Relaxed surfaces of Li2ZnSiS4 (Pc)

Miller indices refer to the conventional cell with roughly a = 6.2 Å, b = 6.5 Å, c = 9.9 Å, beta = 128.3°. A slab's termination, or an adsorbate's site, needn't be the most stable one. Unless it was free, the lattice is the bulk crystal's, which may come from another functional.

A (010) slab (8 Li, 16 S, 4 Si and 4 Zn atoms), relaxed in r2SCAN:
32
Lattice="6.1809 0 0 -0.0364 7.7969 0 0 0 24.8212" pbc="T T F"
S 3.651 6.055 6.93
S 3.818 1.795 7.067
Li 5.97 5.866 7.208
Zn 5.955 1.885 7.729
S 0.967 0.001 7.943
Si 3.107 7.766 7.968
Li 3.161 3.98 8.118
S 0.684 3.883 8.329
S 3.803 0.02 10.03
Li 0.033 7.792 10.225
Si 0.007 3.96 10.368
S 4.059 3.989 10.414
Zn 3.117 5.947 11.229
Li 3.114 1.963 11.25
S 0.695 2.185 11.329
S 0.77 5.718 11.274
S 3.879 1.819 13.547
S 3.767 6.083 13.492
Zn 0.045 2.049 13.593
Li 0.006 5.862 13.571
S 0.987 0.09 14.407
Si 3.116 0.062 14.453
Li 3.142 3.894 14.596
S 0.694 3.918 14.791
S 3.756 7.781 16.492
Li 0.089 0.082 16.703
Si 0.035 3.867 16.853
S 4.04 3.899 16.878
Zn 2.846 5.783 17.092
Li 2.898 1.967 17.613
S 0.709 5.693 17.754
S 0.578 2.157 17.891

A (011) slab (12 Li, 24 S, 6 Si and 6 Zn atoms), relaxed in r2SCAN with the first 16 atoms held:
48
Lattice="6.1809 0 0 -0.0364 10.1217 0 0 0 28.0412" pbc="T T F"
Li 3.143 4.615 12.002
S 0.698 4.661 12.15
Zn 0.014 2.45 12.427
S 3.858 2.302 12.55
Zn 3.086 8.081 13.115
S 0.749 7.932 13.237
Si 0.009 5.985 13.675
S 4.057 6.057 13.715
S 0.984 1.483 14.303
Si 3.118 1.508 14.381
S 3.773 9.641 14.732
Li 0.008 9.499 14.922
S 0.701 5.269 15.564
Li 3.117 5.056 15.667
S 3.807 2.76 15.967
Li 0.071 2.896 16.039
S 0.527 0.565 7.044
Li 2.886 0.24 7.322
S 3.767 8.156 7.47
Zn 5.9 8.773 7.955
S 0.63 3.843 8.112
S 3.976 1.923 8.594
Si 6.146 1.897 8.625
Zn 2.79 3.847 8.698
S 0.898 7.418 9.312
Si 3.037 7.525 9.37
S 3.764 5.545 9.785
Li -0.017 5.3 9.976
S 0.655 1.166 10.492
Li 3.109 0.979 10.723
S 3.745 8.781 10.912
Li 0.029 8.87 11.17
Li 3.119 8.678 17.058
S 0.688 8.774 17.078
S 3.858 6.396 17.491
Zn -0.006 6.593 17.476
S 0.797 1.923 18.119
Zn 3.126 2.104 18.198
S 4.108 0.057 18.637
Si 0.042 10.095 18.676
S 1.005 5.604 19.297
Si 3.176 5.655 19.414
Li 0.003 3.492 19.742
S 3.806 3.647 19.75
Li 3.005 8.989 20.429
S 0.685 9.533 20.557
Li 6.114 7.268 20.719
S 3.785 6.826 21.012

A (032) slab (24 Li, 48 S, 12 Si and 12 Zn atoms), relaxed in r2SCAN with the first 54 atoms held:
96
Lattice="6.1809 0 0 -0.1093 26.7161 0 0 0 27.1616" pbc="T T F"
S 0.713 12.226 10.745
Li 3.007 25.719 10.714
Li 0.008 3.507 10.808
Si -0.027 10.231 10.813
Zn -0.059 16.935 10.812
Li 3.07 19.141 10.797
S 4.02 10.295 10.865
S 3.785 16.767 10.906
S 0.625 19.159 10.951
S 3.77 6.636 12.464
S 0.665 9.176 12.535
S 3.737 13.627 12.531
S 0.912 15.636 12.475
Zn 3.013 22.339 12.536
Li 0.035 6.757 12.561
Li 3.08 8.947 12.597
Si 3.045 15.646 12.557
S 0.676 22.17 12.628
Zn 0.014 0.164 12.696
Li 3.143 2.37 12.681
Li -0.029 13.452 12.692
Si -0.064 20.176 12.696
S 3.984 20.239 12.749
S 0.698 2.388 12.834
S 3.749 26.712 12.789
S 3.734 16.581 14.348
Zn 3.086 5.568 14.42
Li -0.002 16.702 14.445
S 0.628 19.121 14.419
S 3.701 23.572 14.415
S 0.875 25.581 14.359
Si 3.009 25.591 14.441
S 0.749 5.399 14.512
Li 3.044 18.892 14.481
Si 0.009 3.404 14.58
S 4.057 3.468 14.632
Zn -0.023 10.109 14.579
Li 3.107 12.315 14.564
Li -0.065 23.397 14.575
S 3.821 9.941 14.673
S 0.661 12.332 14.718
S 0.948 8.809 16.242
S 3.697 26.526 16.231
S 0.701 2.35 16.302
S 3.773 6.8 16.299
Si 3.081 8.82 16.324
Zn 3.05 15.513 16.303
Li -0.038 26.646 16.328
Li 3.117 2.121 16.364
S 0.713 15.344 16.396
Li 3.07 22.26 16.448
Li 0.008 6.626 16.459
Si -0.027 13.349 16.464
Zn -0.059 20.053 16.463
S 3.714 23.438 7.078
S 0.437 26.028 7.091
Li 2.785 25.599 7.33
Zn 5.839 23.963 7.617
S 0.642 2.342 8.742
S 3.553 20.331 8.713
S 0.844 22.4 8.703
Si 3.019 22.33 8.787
Si 6.159 0.33 8.875
S 3.989 0.366 8.853
S 3.805 6.736 8.943
S 0.549 9.281 8.984
Li 5.859 20.402 9.111
Li 2.921 8.946 9.226
Zn 2.805 2.237 9.297
Zn 5.952 7.228 9.464
S 3.668 23.404 10.542
S 0.945 5.655 10.552
S 0.554 25.978 10.584
S 3.788 3.705 10.684
Si 3.084 5.732 10.681
Li -0.054 23.488 10.728
Zn 2.848 12.153 11.192
S 4.005 13.416 16.435
S 3.789 19.905 16.513
S 0.617 22.31 16.573
Zn 2.791 25.066 17.762
Li 5.998 10.193 17.94
Li 2.906 11.895 17.968
S 3.687 9.646 18.136
S 3.717 16.738 18.148
S 0.932 18.767 18.107
S 0.586 12.416 18.213
Li 6.086 16.624 18.244
Si 3.103 18.774 18.235
S 0.639 25.342 18.284
Si -0.016 23.297 18.396
S 3.988 23.328 18.456
Li 6.015 20.108 19.802
Li 2.876 21.774 19.922
S 3.709 19.572 20.052
S 0.581 22.349 20.127

A (100) slab (12 Li, 24 S, 6 Si and 6 Zn atoms), relaxed in r2SCAN with the first 16 atoms held:
48
Lattice="6.4542 0 0 0 9.927 0 0 0 27.7999" pbc="T T F"
Li 5.447 1.087 11.885
Li 1.007 6.05 11.885
S 1.232 0.507 12.591
S 5.222 5.47 12.591
Li 2.097 2.672 13.1
Li 4.357 7.636 13.1
S 4.395 2.318 13.765
S 2.059 7.282 13.765
Si 5.299 4.174 14.285
Si 1.155 9.137 14.285
S 0.864 3.784 14.855
S 5.59 8.748 14.855
Zn 4.394 0.721 15.481
Zn 2.06 5.684 15.481
S 2.153 0.161 15.915
S 4.301 5.124 15.915
S 1.317 4.03 7.511
S 5.137 8.993 7.511
Li 5.479 4.212 7.823
Li 0.976 9.175 7.823
S 2.072 1.034 8.92
S 4.382 5.997 8.92
Li 4.419 0.756 8.953
Li 2.035 5.72 8.953
Si 1.198 2.939 9.276
Si 5.257 7.902 9.276
S 5.58 2.62 9.84
S 0.874 7.584 9.84
Zn 4.413 4.478 10.723
Zn 2.041 9.442 10.723
S 2.115 3.955 10.938
S 4.339 8.919 10.938
Li 0.971 2.219 16.762
Li 5.483 7.183 16.762
S 5.214 1.657 17.404
S 1.24 6.621 17.404
Li 4.429 3.789 18.104
Li 2.026 8.753 18.104
S 2.06 3.509 18.473
S 4.394 8.473 18.473
Si 5.27 0.395 19.178
Si 1.184 5.358 19.178
S 5.661 4.931 19.818
S 0.793 9.894 19.818
Zn 2.232 1.699 19.867
Zn 4.222 6.662 19.867
S 4.248 1.275 20.761
S 2.206 6.239 20.761
